Relaxed crystal structures

LiTiIr2 (Fm-3m), relaxed in r2SCAN:
{"group": "Fm-3m", "cell": {"a": 5.994}, "sites": [["Ti", "4a", 0, 0, 0], ["Li", "4b", 0.5, 0.5, 0.5], ["Ir", "8c", 0.25, 0.25, 0.25]]}

LiTiIr2 (P4/mmm), relaxed in r2SCAN:
{"group": "P4/mmm", "cell": {"a": 3.034, "c": 5.807}, "sites": [["Ti", "1a", 0, 0, 0], ["Li", "1b", 0, 0, 0.5], ["Ir", "2h", 0.5, 0.5, 0.2594]]}

TiIrGa (F-43m), relaxed in r2SCAN:
{"group": "F-43m", "cell": {"a": 5.952}, "sites": [["Ti", "4a", 0, 0, 0], ["Ga", "4b", 0.5, 0.5, 0.5], ["Ir", "4c", 0.25, 0.25, 0.25]]}

LiTiIr2 (P4/mmm), relaxed in r2SCAN:
{"group": "P4/mmm", "cell": {"a": 4.192, "c": 3.061}, "sites": [["Ti", "1a", 0, 0, 0], ["Li", "1c", 0.5, 0.5, 0], ["Ir", "2e", 0, 0.5, 0.5]]}

LiTi2Ir4 (P4/mmm), relaxed in r2SCAN:
{"group": "P4/mmm", "cell": {"a": 4.189, "c": 5.918}, "sites": [["Li", "1a", 0, 0, 0], ["Ti", "1c", 0.5, 0.5, 0], ["Ti", "1b", 0, 0, 0.5], ["Ir", "4i", 0, 0.5, 0.2554]]}

LiTiIr2 (I4/mmm), relaxed in r2SCAN:
{"group": "I4/mmm", "cell": {"a": 4.239, "c": 11.986}, "sites": [["Ti", "4e", 0, 0, 0.1279], ["Li", "4e", 0, 0, 0.3799], ["Ir", "4c", 0, 0.5, 0], ["Ir", "4d", 0, 0.5, 0.25]]}

LiTiIr2 (P4/mmm), relaxed in r2SCAN:
{"group": "P4/mmm", "cell": {"a": 3.043, "c": 11.652}, "sites": [["Ir", "1a", 0, 0, 0], ["Ti", "2h", 0.5, 0.5, 0.1431], ["Ir", "2g", 0, 0, 0.2632], ["Li", "2h", 0.5, 0.5, 0.3901], ["Ir", "1b", 0, 0, 0.5]]}

LiTiIr2 (Cmcm), relaxed in r2SCAN:
{"group": "Cmcm", "cell": {"a": 5.955, "b": 8.529, "c": 4.231}, "sites": [["Ti", "4c", 0, 0.1331, 0.25], ["Li", "4c", 0, 0.6279, 0.25], ["Ir", "8g", 0.247, 0.3786, 0.25]]}

NaTiIr2 (Fm-3m), relaxed in r2SCAN:
{"group": "Fm-3m", "cell": {"a": 6.191}, "sites": [["Ti", "4a", 0, 0, 0], ["Na", "4b", 0.5, 0.5, 0.5], ["Ir", "8c", 0.25, 0.25, 0.25]]}
